Relaxed structures: Al3Sc(111) on TaC(001) (rock salt structure)

The metal film is strained to fit the substrate, and the learned potential PET-MAD placed it. DFT then relaxed the substrate's upper half and the film's two nearest planes, with the rest of the film rigid.

The substrate's slab alone (60 C and 60 Ta atoms), relaxed in r2SCAN+rVV10:
120
Lattice="3.1496 9.4489 0 -12.5986 9.4489 0 0 0 27.2519" pbc="T T F"
C -1.576 1.574 5.5
C -4.726 4.723 5.5
C -1.576 4.723 5.5
C 1.574 4.723 5.5
C -7.875 7.873 5.5
C -4.726 7.873 5.5
C -1.576 7.873 5.5
C 1.574 7.873 5.5
C -11.025 11.023 5.5
C -7.875 11.023 5.5
C -4.726 11.023 5.5
C -1.576 11.023 5.5
C -7.875 14.172 5.5
C -4.726 14.172 5.5
C -7.875 17.322 5.5
Ta -3.15 3.149 5.703
Ta -0.001 3.149 5.703
Ta -6.3 6.298 5.703
Ta -3.15 6.298 5.703
Ta -0.001 6.298 5.703
Ta -9.45 9.448 5.703
Ta -6.3 9.448 5.703
Ta -3.15 9.448 5.703
Ta -0.001 9.448 5.703
Ta 3.149 9.448 5.703
Ta -9.45 12.598 5.703
Ta -6.3 12.598 5.703
Ta -3.15 12.598 5.703
Ta -9.45 15.747 5.703
Ta -6.3 15.747 5.703
C 0 0 7.799
Ta -1.575 1.575 7.799
C -3.15 3.15 7.799
C 0 3.15 7.799
Ta -4.724 4.724 7.799
Ta -1.575 4.724 7.799
Ta 1.575 4.724 7.799
C -6.299 6.299 7.799
C -3.15 6.299 7.799
C 0 6.299 7.799
Ta -7.874 7.874 7.799
Ta -4.724 7.874 7.799
Ta -1.575 7.874 7.799
Ta 1.575 7.874 7.799
C -9.449 9.449 7.799
C -6.299 9.449 7.799
C -3.15 9.449 7.799
C 0 9.449 7.799
Ta -11.024 11.024 7.799
Ta -7.874 11.024 7.799
Ta -4.724 11.024 7.799
Ta -1.575 11.024 7.799
C -9.449 12.599 7.799
C -6.299 12.599 7.799
C -3.15 12.599 7.799
Ta -7.874 14.173 7.799
Ta -4.725 14.173 7.799
C -9.449 15.748 7.799
C -6.299 15.748 7.799
Ta -7.874 17.323 7.799
Ta -0.001 0.001 9.934
Ta -3.15 3.151 9.934
Ta -0.001 3.151 9.934
Ta -6.3 6.3 9.934
Ta -3.15 6.3 9.934
Ta -0.001 6.3 9.934
Ta -9.449 9.45 9.934
Ta -6.3 9.45 9.934
Ta -3.15 9.45 9.934
Ta -0.001 9.45 9.934
Ta -9.449 12.6 9.934
Ta -6.3 12.6 9.934
Ta -3.15 12.6 9.934
Ta -9.449 15.749 9.934
Ta -6.3 15.749 9.934
C -1.575 1.576 10.06
C -4.725 4.726 10.06
C -1.575 4.726 10.06
C 1.574 4.726 10.06
C -7.875 7.875 10.06
C -4.725 7.875 10.06
C -1.575 7.875 10.06
C 1.574 7.875 10.06
C -11.024 11.025 10.06
C -7.875 11.025 10.06
C -4.725 11.025 10.06
C -1.575 11.025 10.06
C -7.875 14.175 10.06
C -4.725 14.175 10.06
C -7.875 17.324 10.06
Ta -1.575 1.576 12.104
Ta -4.725 4.726 12.104
Ta -1.575 4.726 12.104
Ta 1.574 4.726 12.104
Ta -7.875 7.875 12.104
Ta -4.725 7.875 12.104
Ta -1.575 7.875 12.104
Ta 1.574 7.875 12.104
Ta -11.024 11.025 12.104
Ta -7.875 11.025 12.104
Ta -4.725 11.025 12.104
Ta -1.575 11.025 12.104
Ta -7.875 14.175 12.104
Ta -4.725 14.175 12.104
Ta -7.875 17.324 12.104
C -0.001 0.001 12.293
C -3.15 3.151 12.293
C -0.001 3.151 12.293
C -6.3 6.3 12.293
C -3.15 6.3 12.293
C -0.001 6.3 12.293
C -9.449 9.45 12.293
C -6.3 9.45 12.293
C -3.15 9.45 12.293
C -0.001 9.45 12.293
C -9.449 12.6 12.293
C -6.3 12.6 12.293
C -3.15 12.6 12.293
C -9.449 15.749 12.293
C -6.3 15.749 12.293

The strained film alone (60 Al and 20 Sc atoms), relaxed in r2SCAN+rVV10:
80
Lattice="3.1496 9.4489 0 -12.5986 9.4489 0 0 0 27.2519" pbc="T T F"
Al 0.456 2.15 14.495
Al -5.214 4.04 14.495
Al -0.129 4.944 14.526
Al -3.074 5.924 14.529
Al -5.798 6.834 14.526
Al -8.743 7.814 14.529
Al -0.804 7.82 14.495
Al -11.467 8.724 14.526
Al -6.473 9.71 14.495
Al 1.336 9.703 14.529
Al -1.388 10.614 14.526
Al -4.334 11.593 14.529
Al -7.058 12.503 14.526
Al -10.003 13.483 14.529
Al -7.733 15.379 14.495
Sc -2.379 3.096 14.644
Sc 2.03 6.876 14.644
Sc -3.639 8.766 14.644
Sc -9.308 10.655 14.644
Sc -4.899 14.435 14.644
Al -0.661 3.388 16.93
Al -3.578 4.359 16.931
Al -6.33 5.277 16.93
Al 1.49 5.254 16.937
Al -4.18 7.144 16.937
Al 0.831 8.139 16.931
Al -9.849 9.033 16.937
Al -1.921 9.057 16.93
Al -4.838 10.028 16.931
Al -7.59 10.947 16.93
Al 0.23 10.923 16.937
Al -10.508 11.918 16.931
Al -5.44 12.813 16.937
Al -6.098 15.698 16.931
Al -8.85 16.616 16.93
Sc -0.081 0.544 16.972
Sc -1.34 6.213 16.972
Sc -7.01 8.103 16.972
Sc -2.6 11.882 16.972
Sc -8.27 13.772 16.972
Al -1.234 1.803 19.316
Sc 0.971 3.693 19.316
Al -1.864 4.638 19.316
Sc -4.699 5.583 19.316
Al -7.533 6.528 19.316
Al 0.341 6.528 19.316
Al -2.494 7.473 19.316
Al -5.329 8.417 19.316
Al 2.546 8.417 19.316
Al -8.163 9.362 19.316
Sc -0.289 9.362 19.316
Al -10.998 10.307 19.316
Al -3.124 10.307 19.316
Sc -5.959 11.252 19.316
Al -8.793 12.197 19.316
Al -0.919 12.197 19.316
Al -3.754 13.142 19.316
Al -6.589 14.087 19.316
Al -9.423 15.032 19.316
Sc -7.218 16.921 19.316
Al 0.446 2.118 21.671
Sc -2.389 3.063 21.671
Al -5.224 4.008 21.671
Al -0.184 4.953 21.671
Al -3.019 5.898 21.671
Al -5.854 6.843 21.671
Sc 2.021 6.843 21.671
Al -8.688 7.787 21.671
Al -0.814 7.787 21.671
Al -11.523 8.732 21.671
Sc -3.649 8.732 21.671
Al -6.484 9.677 21.671
Al 1.391 9.677 21.671
Sc -9.318 10.622 21.671
Al -1.444 10.622 21.671
Al -4.279 11.567 21.671
Al -7.113 12.512 21.671
Al -9.948 13.457 21.671
Sc -4.909 14.402 21.671
Al -7.743 15.347 21.671
